Relaxed structures from a DFT study of Cl on Cu's site at the top of the slip by 1/2[1-10] on (110) in Cu (Fm-3m)

They can include metastable forms and reference structures, such as a clean host or a free molecule. Learned potentials proposed many of the starting structures, and made any amorphous part.

A guest at one site (ClCu135), relaxed in r2SCAN with the slip held:
136
Lattice="5.0568 -7.1514 0 5.0568 7.1514 0 0 -1.7878 21.5596" pbc="T T T"
Cu 3.794 -5.362 0.709
Cu 6.32 -5.362 0.709
Cu 1.264 -1.789 0.705
Cu 3.792 -1.786 0.71
Cu 6.321 -1.786 0.71
Cu 8.849 -1.789 0.705
Cu 3.791 1.786 0.708
Cu 6.323 1.786 0.708
Cu 5.057 -7.151 1.962
Cu 2.529 -3.575 1.966
Cu 5.057 -3.574 1.969
Cu 7.584 -3.575 1.966
Cu 2.528 0 1.965
Cu 5.057 0 1.973
Cu 7.585 0 1.965
Cu 5.057 3.574 1.966
Cu 3.792 -5.362 3.224
Cu 6.322 -5.362 3.224
Cu 1.265 -1.789 3.221
Cu 3.792 -1.788 3.233
Cu 6.322 -1.788 3.233
Cu 8.848 -1.789 3.221
Cu 3.792 1.788 3.231
Cu 6.322 1.788 3.231
Cu 5.057 -7.152 4.459
Cu 2.528 -3.576 4.486
Cu 5.057 -3.578 4.486
Cu 7.585 -3.576 4.486
Cu 2.533 0 4.482
Cu 5.057 0.001 4.494
Cu 7.58 0 4.482
Cu 5.057 3.578 4.483
Cu 3.786 -5.364 5.742
Cu 6.328 -5.364 5.742
Cu 1.271 -1.789 5.739
Cu 8.843 -1.789 5.739
Cu 3.801 -1.795 5.758
Cu 6.312 -1.795 5.758
Cu 3.801 1.796 5.756
Cu 6.313 1.796 5.756
Cu 5.057 -7.154 6.91
Cu 2.528 -3.574 6.997
Cu 5.057 -3.598 7.011
Cu 7.586 -3.574 6.997
Cu 2.551 0 6.989
Cu 5.057 0.002 7.006
Cu 7.562 0 6.989
Cu 5.057 3.597 7.009
Cu 3.735 -5.335 8.266
Cu 6.379 -5.335 8.266
Cu 1.322 -1.817 8.263
Cu 3.814 -1.819 8.317
Cu 6.299 -1.819 8.317
Cu 8.791 -1.817 8.263
Cu 3.814 1.819 8.317
Cu 6.3 1.819 8.317
Cl 5.057 -7.146 9.439
Cu 2.529 -3.576 9.511
Cu 5.057 -3.627 9.508
Cu 7.585 -3.576 9.511
Cu 2.662 -0.001 9.472
Cu 5.057 -0.001 9.471
Cu 7.452 -0.001 9.472
Cu 5.057 3.625 9.504
Cu 2.538 -1.775 11.001
Cu 5.057 -1.796 10.96
Cu 7.576 -1.775 11.001
Cu 2.538 1.775 11.002
Cu 5.057 1.795 10.961
Cu 7.576 1.775 11.002
Cu 5.057 5.427 11.046
Cu 5.057 -5.424 11.051
Cu 3.8 -3.598 12.126
Cu 6.313 -3.598 12.126
Cu 3.803 -0.001 12.139
Cu 6.311 -0.001 12.139
Cu 3.8 3.598 12.124
Cu 6.314 3.598 12.124
Cu 1.305 0.001 12.28
Cu 8.808 0.001 12.28
Cu 5.057 -1.8 13.435
Cu 5.057 1.798 13.435
Cu 5.057 -5.364 13.494
Cu 2.54 -1.809 13.464
Cu 7.574 -1.809 13.464
Cu 2.539 1.809 13.462
Cu 7.574 1.809 13.462
Cu 5.057 5.367 13.491
Cu 3.796 -3.573 14.705
Cu 6.318 -3.573 14.705
Cu 3.794 -0.001 14.691
Cu 6.32 -0.001 14.691
Cu 3.796 3.573 14.702
Cu 6.318 3.573 14.702
Cu 1.271 0 14.75
Cu 8.843 0 14.75
Cu 5.057 -5.358 15.985
Cu 2.528 -1.791 15.972
Cu 5.057 -1.785 15.961
Cu 7.585 -1.791 15.972
Cu 2.529 1.791 15.971
Cu 5.057 1.784 15.96
Cu 7.585 1.791 15.971
Cu 5.057 5.358 15.982
Cu 3.791 -3.573 17.23
Cu 6.322 -3.573 17.23
Cu 1.262 0 17.245
Cu 3.791 0 17.221
Cu 6.323 0 17.221
Cu 8.851 0 17.245
Cu 3.793 3.573 17.227
Cu 6.321 3.573 17.227
Cu 5.057 -5.358 18.496
Cu 2.526 -1.788 18.488
Cu 5.057 -1.785 18.483
Cu 7.587 -1.788 18.488
Cu 2.528 1.788 18.489
Cu 5.057 1.783 18.484
Cu 7.586 1.788 18.489
Cu 5.057 5.36 18.492
Cu 3.791 -0.002 19.747
Cu 6.323 -0.002 19.747
Cu 3.794 3.573 19.747
Cu 6.32 3.573 19.747
Cu 3.791 -3.571 19.751
Cu 6.322 -3.571 19.751
Cu 1.263 0 19.754
Cu 8.85 0 19.754
Cu 5.057 -5.361 21.01
Cu 2.525 -1.787 21.007
Cu 5.057 -1.786 21.008
Cu 7.588 -1.787 21.007
Cu 2.527 1.787 21.007
Cu 5.057 1.784 21.006
Cu 7.586 1.787 21.007
Cu 5.057 5.363 21.01

A guest at one site (ClCu135), relaxed in r2SCAN with the slip held:
136
Lattice="5.0568 -7.1514 0 5.0568 7.1514 0 0 -1.7878 21.5596" pbc="T T T"
Cu 3.792 -5.364 0.699
Cu 6.321 -5.363 0.697
Cu 1.264 -1.789 0.7
Cu 3.793 -1.788 0.702
Cu 6.321 -1.787 0.704
Cu 8.849 -1.788 0.702
Cu 3.793 1.788 0.699
Cu 6.321 1.787 0.704
Cu 5.056 -7.152 1.96
Cu 2.529 -3.576 1.962
Cu 5.055 -3.574 1.962
Cu 7.587 -3.574 1.962
Cu 2.529 -0.001 1.96
Cu 5.057 0 1.964
Cu 7.585 0 1.964
Cu 5.056 3.575 1.962
Cu 3.791 -5.363 3.219
Cu 6.321 -5.363 3.197
Cu 1.264 -1.787 3.219
Cu 3.792 -1.788 3.222
Cu 6.321 -1.79 3.224
Cu 8.85 -1.788 3.222
Cu 3.795 1.788 3.219
Cu 6.321 1.788 3.224
Cu 5.059 -7.148 4.474
Cu 2.525 -3.574 4.481
Cu 5.059 -3.579 4.478
Cu 7.583 -3.579 4.478
Cu 2.526 0.003 4.474
Cu 5.061 -0.001 4.483
Cu 7.581 -0.001 4.483
Cu 5.061 3.577 4.481
Cu 3.794 -5.363 5.743
Cu 6.321 -5.365 5.698
Cu 3.792 -1.787 5.725
Cu 8.85 -1.787 5.725
Cu 3.791 1.788 5.743
Cu 6.321 1.788 5.746
Cu 1.264 -1.786 5.751
Cu 6.321 -1.791 5.758
Cu 5.026 -7.189 6.967
Cu 2.521 -3.564 6.997
Cu 5.025 -3.538 6.973
Cu 7.617 -3.538 6.973
Cu 2.56 -0.038 6.967
Cu 5.064 -0.011 6.999
Cu 7.577 -0.011 6.999
Cu 5.065 3.587 6.997
Cu 3.7 -5.366 8.282
Cu 1.264 -1.754 8.323
Cu 3.792 -1.789 8.303
Cu 6.321 -1.826 8.338
Cu 8.85 -1.789 8.303
Cu 3.885 1.785 8.282
Cu 6.321 1.785 8.306
Cl 6.321 -5.348 8.592
Cu 4.966 -7.165 9.528
Cu 2.494 -3.564 9.472
Cu 4.951 -3.56 9.543
Cu 7.691 -3.56 9.543
Cu 2.619 -0.014 9.528
Cu 5.087 -0.013 9.475
Cu 7.555 -0.013 9.475
Cu 5.091 3.587 9.472
Cu 2.518 -1.795 10.995
Cu 5.073 -1.777 11
Cu 7.569 -1.777 11
Cu 5.041 1.788 10.963
Cu 7.601 1.788 10.963
Cu 5.067 5.356 10.995
Cu 5.028 -5.367 11.101
Cu 2.557 1.784 11.101
Cu 6.321 0.018 12.14
Cu 6.321 3.56 12.134
Cu 3.792 -3.56 12.153
Cu 6.321 -3.569 12.165
Cu 1.264 -0.008 12.164
Cu 3.797 -0.016 12.157
Cu 8.845 -0.016 12.157
Cu 3.793 3.591 12.153
Cu 5.052 1.789 13.447
Cu 7.589 1.789 13.447
Cu 5.06 -5.363 13.501
Cu 2.527 -1.796 13.459
Cu 5.06 -1.781 13.462
Cu 7.582 -1.781 13.462
Cu 2.525 1.788 13.501
Cu 5.058 5.355 13.459
Cu 3.794 -3.573 14.703
Cu 6.321 -3.567 14.713
Cu 1.264 -0.012 14.71
Cu 3.791 -0.002 14.704
Cu 6.321 0.007 14.698
Cu 8.85 -0.002 14.704
Cu 3.792 3.578 14.703
Cu 6.321 3.57 14.695
Cu 5.061 -5.363 15.979
Cu 2.528 -1.791 15.968
Cu 5.056 -1.785 15.969
Cu 7.586 -1.785 15.969
Cu 2.525 1.788 15.979
Cu 5.054 1.789 15.964
Cu 7.588 1.789 15.964
Cu 5.057 5.36 15.968
Cu 3.793 -3.576 17.224
Cu 6.321 -3.571 17.23
Cu 1.264 -0.004 17.227
Cu 3.791 0 17.223
Cu 6.321 0.003 17.221
Cu 8.851 0 17.223
Cu 3.792 3.575 17.224
Cu 6.321 3.573 17.221
Cu 5.058 -5.364 18.487
Cu 2.528 -1.79 18.484
Cu 5.056 -1.784 18.485
Cu 7.586 -1.784 18.485
Cu 2.527 1.788 18.487
Cu 5.056 1.786 18.484
Cu 7.586 1.786 18.484
Cu 5.057 5.362 18.484
Cu 3.793 -3.577 19.743
Cu 6.321 -3.574 19.745
Cu 1.264 -0.001 19.743
Cu 3.79 0.001 19.743
Cu 6.321 0.001 19.744
Cu 8.852 0.001 19.743
Cu 3.792 3.575 19.743
Cu 6.321 3.573 19.741
Cu 5.058 -5.363 21.006
Cu 2.528 -1.788 21.003
Cu 5.056 -1.788 21.003
Cu 7.586 -1.788 21.003
Cu 2.527 1.789 21.006
Cu 5.056 1.787 21.002
Cu 7.586 1.787 21.002
Cu 5.057 5.363 21.003

A guest at one site (ClCu135), relaxed in r2SCAN with the slip held:
136
Lattice="5.0568 -7.1514 0 5.0568 7.1514 0 0 -1.7878 21.5596" pbc="T T T"
Cu 3.792 -5.361 0.696
Cu 6.322 -5.361 0.696
Cu 1.265 -1.79 0.696
Cu 3.792 -1.788 0.702
Cu 6.322 -1.788 0.702
Cu 8.849 -1.79 0.696
Cu 3.791 1.787 0.701
Cu 6.323 1.787 0.701
Cu 5.057 -7.151 1.934
Cu 2.528 -3.576 1.959
Cu 5.057 -3.576 1.961
Cu 7.585 -3.576 1.959
Cu 2.529 0 1.957
Cu 5.057 0 1.965
Cu 7.584 0 1.957
Cu 5.057 3.575 1.958
Cu 3.791 -5.362 3.218
Cu 6.323 -5.362 3.218
Cu 1.265 -1.79 3.216
Cu 3.796 -1.789 3.225
Cu 6.317 -1.789 3.225
Cu 8.848 -1.79 3.216
Cu 3.797 1.79 3.224
Cu 6.317 1.79 3.224
Cu 5.057 -7.153 4.405
Cu 2.528 -3.575 4.473
Cu 5.057 -3.574 4.494
Cu 7.586 -3.575 4.473
Cu 2.534 0 4.479
Cu 5.057 0.001 4.487
Cu 7.579 0 4.479
Cu 5.057 3.573 4.49
Cu 3.755 -5.311 5.731
Cu 6.359 -5.311 5.731
Cu 1.302 -1.84 5.727
Cu 8.811 -1.84 5.727
Cu 3.797 -1.791 5.76
Cu 6.317 -1.791 5.76
Cu 3.797 1.792 5.76
Cu 6.317 1.792 5.76
Cl 5.057 -7.15 7.015
Cu 2.528 -3.575 7.038
Cu 5.057 -3.571 7.027
Cu 7.586 -3.575 7.038
Cu 2.597 -0.001 7.02
Cu 5.057 -0.001 7.007
Cu 7.517 -0.001 7.02
Cu 5.057 3.57 7.021
Cu 3.792 -1.789 8.327
Cu 6.321 -1.789 8.327
Cu 3.792 1.787 8.327
Cu 6.321 1.787 8.327
Cu 3.763 -5.316 8.425
Cu 6.351 -5.316 8.425
Cu 1.292 -1.833 8.421
Cu 8.821 -1.833 8.421
Cu 2.527 -3.576 9.542
Cu 7.586 -3.576 9.542
Cu 5.057 -3.541 9.499
Cu 2.553 -0.001 9.502
Cu 5.057 -0.002 9.476
Cu 7.56 -0.001 9.502
Cu 5.057 3.542 9.494
Cu 5.057 -7.148 9.586
Cu 5.057 -5.327 10.991
Cu 2.521 -1.774 11
Cu 5.057 -1.767 10.992
Cu 7.593 -1.774 11
Cu 2.517 1.773 10.999
Cu 5.057 1.766 10.989
Cu 7.597 1.773 10.999
Cu 5.057 5.33 10.987
Cu 3.79 -3.56 12.145
Cu 6.324 -3.56 12.145
Cu 1.254 0 12.146
Cu 8.86 0 12.146
Cu 3.789 3.56 12.14
Cu 6.324 3.56 12.14
Cu 3.789 0 12.162
Cu 6.325 0 12.162
Cu 5.057 -5.356 13.446
Cu 5.057 5.354 13.443
Cu 2.521 -1.788 13.456
Cu 5.057 -1.785 13.457
Cu 7.592 -1.788 13.456
Cu 2.522 1.788 13.454
Cu 5.057 1.786 13.456
Cu 7.592 1.788 13.454
Cu 3.791 -3.574 14.696
Cu 6.322 -3.574 14.696
Cu 1.26 0 14.692
Cu 3.79 0.001 14.701
Cu 6.324 0.001 14.701
Cu 8.854 0 14.692
Cu 3.793 3.573 14.694
Cu 6.321 3.573 14.694
Cu 5.057 -5.36 15.958
Cu 2.525 -1.787 15.959
Cu 5.057 -1.787 15.962
Cu 7.588 -1.787 15.959
Cu 2.527 1.787 15.96
Cu 5.057 1.786 15.964
Cu 7.586 1.787 15.96
Cu 5.057 5.361 15.955
Cu 3.791 -3.573 17.218
Cu 6.322 -3.573 17.218
Cu 1.263 0 17.214
Cu 3.791 -0.002 17.221
Cu 6.323 -0.002 17.221
Cu 8.851 0 17.214
Cu 3.793 3.574 17.216
Cu 6.321 3.574 17.216
Cu 5.057 -5.363 18.477
Cu 2.525 -1.787 18.476
Cu 5.057 -1.787 18.481
Cu 7.588 -1.787 18.476
Cu 2.527 1.787 18.477
Cu 5.057 1.785 18.48
Cu 7.586 1.787 18.477
Cu 5.057 5.364 18.475
Cu 3.792 -3.575 19.739
Cu 6.322 -3.575 19.739
Cu 1.263 0.001 19.738
Cu 3.791 -0.001 19.741
Cu 6.323 -0.001 19.741
Cu 8.851 0.001 19.738
Cu 3.793 3.575 19.737
Cu 6.32 3.575 19.737
Cu 5.057 -5.361 20.999
Cu 2.528 -1.788 20.996
Cu 5.057 -1.789 21.002
Cu 7.586 -1.788 20.996
Cu 2.528 1.788 20.997
Cu 5.057 1.786 20.999
Cu 7.586 1.788 20.997
Cu 5.057 5.365 20.994

A guest at one site (ClCu135), relaxed in r2SCAN with the slip held:
136
Lattice="5.0568 -7.1514 0 5.0568 7.1514 0 0 -1.7878 21.5596" pbc="T T T"
Cl 6.321 -5.363 0.705
Cu 1.264 -1.801 0.713
Cu 3.793 -1.788 0.715
Cu 6.321 -1.775 0.718
Cu 8.849 -1.788 0.715
Cu 3.864 1.787 0.715
Cu 6.321 1.788 0.715
Cu 8.778 1.787 0.715
Cu 5.02 -7.204 2.028
Cu 2.524 -3.577 1.991
Cu 5.02 -3.522 2.033
Cu 7.622 -3.522 2.033
Cu 2.565 -0.053 2.028
Cu 5.061 0 1.992
Cu 7.581 0 1.992
Cu 5.061 3.574 1.991
Cu 3.789 -5.364 3.271
Cu 6.321 -5.361 3.346
Cu 1.264 -1.793 3.26
Cu 3.793 -1.789 3.285
Cu 6.321 -1.782 3.263
Cu 8.849 -1.789 3.285
Cu 3.796 1.787 3.271
Cu 6.321 1.787 3.262
Cu 5.056 -7.152 4.533
Cu 2.525 -3.577 4.524
Cu 5.057 -3.574 4.536
Cu 7.585 -3.574 4.536
Cu 2.529 0 4.533
Cu 5.06 0 4.526
Cu 7.582 0 4.526
Cu 5.06 3.575 4.524
Cu 3.792 -5.364 5.799
Cu 6.321 -5.363 5.823
Cu 1.264 -1.788 5.794
Cu 3.793 -1.788 5.797
Cu 6.321 -1.786 5.798
Cu 8.849 -1.788 5.797
Cu 3.793 1.787 5.799
Cu 6.321 1.787 5.789
Cu 5.056 -7.154 7.039
Cu 2.53 -3.576 7.034
Cu 5.057 -3.573 7.041
Cu 7.585 -3.573 7.041
Cu 2.529 -0.003 7.039
Cu 5.055 0.001 7.035
Cu 7.587 0.001 7.035
Cu 5.056 3.575 7.034
Cu 3.795 -5.363 8.348
Cu 1.264 -1.79 8.343
Cu 3.792 -1.788 8.346
Cu 6.321 -1.786 8.346
Cu 8.85 -1.788 8.346
Cu 3.791 1.788 8.348
Cu 6.321 1.788 8.34
Cu 6.321 -5.364 8.352
Cu 5.058 -7.153 9.495
Cu 2.529 -3.578 9.492
Cu 5.058 -3.573 9.496
Cu 7.584 -3.573 9.496
Cu 2.527 -0.002 9.495
Cu 5.055 0.001 9.493
Cu 7.587 0.001 9.493
Cu 5.057 3.574 9.492
Cu 5.056 -5.364 10.973
Cu 2.529 -1.79 10.974
Cu 5.056 -1.784 10.977
Cu 7.586 -1.784 10.977
Cu 2.53 1.788 10.973
Cu 5.056 1.787 10.977
Cu 7.586 1.787 10.977
Cu 5.056 5.361 10.974
Cu 3.794 -3.577 12.124
Cu 6.321 -3.575 12.122
Cu 1.264 0 12.12
Cu 3.79 0.001 12.124
Cu 6.321 0.001 12.128
Cu 8.852 0.001 12.124
Cu 3.792 3.575 12.124
Cu 6.321 3.573 12.125
Cu 5.059 -5.362 13.431
Cu 2.528 -1.789 13.431
Cu 5.056 -1.788 13.433
Cu 7.586 -1.788 13.433
Cu 2.527 1.789 13.431
Cu 5.055 1.787 13.433
Cu 7.587 1.787 13.433
Cu 5.057 5.363 13.431
Cu 3.793 -3.576 14.672
Cu 6.321 -3.573 14.674
Cu 1.264 0.001 14.667
Cu 3.792 0 14.67
Cu 6.321 -0.001 14.677
Cu 8.85 0 14.67
Cu 3.792 3.576 14.672
Cu 6.321 3.573 14.673
Cu 5.056 -5.361 15.936
Cu 2.529 -1.79 15.935
Cu 5.056 -1.787 15.942
Cu 7.586 -1.787 15.942
Cu 2.529 1.791 15.936
Cu 5.055 1.786 15.94
Cu 7.587 1.786 15.94
Cu 5.056 5.361 15.935
Cu 3.792 -3.576 17.194
Cu 6.321 -3.575 17.196
Cu 1.264 0 17.168
Cu 3.793 0 17.192
Cu 6.321 0.001 17.201
Cu 8.849 0 17.192
Cu 3.793 3.576 17.194
Cu 6.321 3.574 17.193
Cu 5.056 -5.363 18.453
Cu 2.528 -1.79 18.451
Cu 5.06 -1.787 18.463
Cu 7.582 -1.787 18.463
Cu 2.529 1.789 18.453
Cu 5.06 1.788 18.461
Cu 7.582 1.788 18.461
Cu 5.057 5.362 18.451
Cu 1.264 -0.002 19.643
Cu 3.792 -3.575 19.706
Cu 6.321 -3.57 19.731
Cu 3.797 0 19.719
Cu 6.321 0.001 19.729
Cu 8.845 0 19.719
Cu 3.793 3.577 19.706
Cu 6.321 3.569 19.727
Cu 5.019 -5.309 20.962
Cu 2.566 -1.843 20.957
Cu 5.061 -1.787 20.999
Cu 7.581 -1.787 20.999
Cu 2.566 1.842 20.962
Cu 5.061 1.787 20.998
Cu 7.581 1.787 20.998
Cu 5.019 5.308 20.957

A guest at one site (ClCu135), relaxed in r2SCAN with the slip held:
136
Lattice="5.0568 -7.1514 0 5.0568 7.1514 0 0 -1.7878 21.5596" pbc="T T T"
Cu 1.26 -1.79 0.726
Cu 8.854 -1.79 0.726
Cu 3.797 1.789 0.727
Cu 6.316 1.789 0.727
Cu 3.755 -1.733 0.768
Cu 6.359 -1.733 0.768
Cu 1.301 1.734 0.763
Cu 8.812 1.734 0.763
Cu 5.057 -7.157 1.994
Cu 2.524 -3.576 2.007
Cu 7.59 -3.576 2.007
Cu 2.529 -0.001 2.018
Cu 5.057 0.007 1.997
Cu 7.584 -0.001 2.018
Cu 5.057 3.575 1.997
Cu 5.057 -3.574 2.077
Cu 3.792 -5.365 3.271
Cu 6.322 -5.365 3.271
Cu 1.261 -1.788 3.263
Cu 3.793 -1.786 3.274
Cu 6.321 -1.786 3.274
Cu 8.853 -1.788 3.263
Cu 3.796 1.787 3.265
Cu 6.318 1.787 3.265
Cu 5.057 -7.152 4.525
Cu 2.527 -3.576 4.529
Cu 5.057 -3.576 4.549
Cu 7.586 -3.576 4.529
Cu 2.529 0 4.526
Cu 5.057 0.002 4.527
Cu 7.585 0 4.526
Cu 5.057 3.575 4.52
Cu 3.792 -5.366 5.792
Cu 6.322 -5.366 5.792
Cu 1.265 -1.788 5.788
Cu 3.792 -1.786 5.794
Cu 6.321 -1.786 5.794
Cu 8.848 -1.788 5.788
Cu 3.791 1.789 5.789
Cu 6.322 1.789 5.789
Cu 5.057 -7.153 7.031
Cu 2.529 -3.576 7.035
Cu 5.057 -3.577 7.036
Cu 7.585 -3.576 7.035
Cu 2.528 0 7.033
Cu 5.057 0.002 7.032
Cu 7.585 0 7.033
Cu 5.057 3.576 7.03
Cu 3.793 -5.364 8.338
Cu 6.32 -5.364 8.338
Cu 1.264 -1.788 8.338
Cu 3.793 -1.788 8.339
Cu 6.321 -1.788 8.339
Cu 8.849 -1.788 8.338
Cu 3.792 1.789 8.339
Cu 6.322 1.789 8.339
Cu 5.057 -7.152 9.489
Cu 2.53 -3.576 9.49
Cu 5.057 -3.576 9.49
Cu 7.583 -3.576 9.49
Cu 2.528 0 9.49
Cu 5.057 0.001 9.489
Cu 7.586 0 9.49
Cu 5.057 3.575 9.489
Cu 5.057 -5.363 10.97
Cu 2.529 -1.788 10.97
Cu 5.057 -1.788 10.971
Cu 7.584 -1.788 10.97
Cu 2.526 1.788 10.97
Cu 5.057 1.788 10.971
Cu 7.587 1.788 10.97
Cu 5.057 5.363 10.971
Cu 3.793 -3.575 12.122
Cu 6.32 -3.575 12.122
Cu 1.264 0 12.121
Cu 3.792 0 12.122
Cu 6.321 0 12.122
Cu 8.85 0 12.121
Cu 3.792 3.575 12.122
Cu 6.322 3.575 12.122
Cu 5.057 -5.363 13.424
Cu 2.529 -1.788 13.427
Cu 5.057 -1.786 13.429
Cu 7.585 -1.788 13.427
Cu 2.528 1.788 13.425
Cu 5.057 1.787 13.43
Cu 7.586 1.788 13.425
Cu 5.057 5.362 13.428
Cu 3.792 -3.573 14.668
Cu 6.322 -3.573 14.668
Cu 1.265 -0.002 14.666
Cu 3.792 0.001 14.672
Cu 6.322 0.001 14.672
Cu 8.849 -0.002 14.666
Cu 3.791 3.574 14.671
Cu 6.322 3.574 14.671
Cu 5.057 -5.363 15.911
Cu 2.528 -1.788 15.934
Cu 5.057 -1.787 15.935
Cu 7.586 -1.788 15.934
Cu 2.529 1.788 15.931
Cu 5.057 1.788 15.94
Cu 7.584 1.788 15.931
Cu 5.057 5.362 15.933
Cu 3.792 -3.575 17.189
Cu 6.322 -3.575 17.189
Cu 1.264 -0.002 17.186
Cu 3.796 0.001 17.197
Cu 6.318 0.001 17.197
Cu 8.849 -0.002 17.186
Cu 3.796 3.576 17.196
Cu 6.318 3.576 17.196
Cu 5.057 -5.365 18.383
Cu 2.528 -1.787 18.443
Cu 7.586 -1.787 18.443
Cu 5.057 -1.782 18.466
Cu 2.533 1.788 18.454
Cu 5.057 1.789 18.463
Cu 7.58 1.788 18.454
Cu 5.057 5.357 18.463
Cu 3.755 -3.522 19.697
Cu 6.358 -3.522 19.697
Cu 1.302 -0.055 19.693
Cu 8.811 -0.055 19.693
Cu 3.797 0.002 19.735
Cu 6.316 0.002 19.735
Cu 3.797 3.575 19.734
Cu 6.316 3.575 19.734
Cl 5.057 -5.364 21.01
Cu 2.528 -1.788 21.01
Cu 5.057 -1.774 21.013
Cu 7.585 -1.788 21.01
Cu 2.601 1.788 21.01
Cu 5.057 1.788 21.01
Cu 7.513 1.788 21.01
Cu 5.057 5.35 21.007
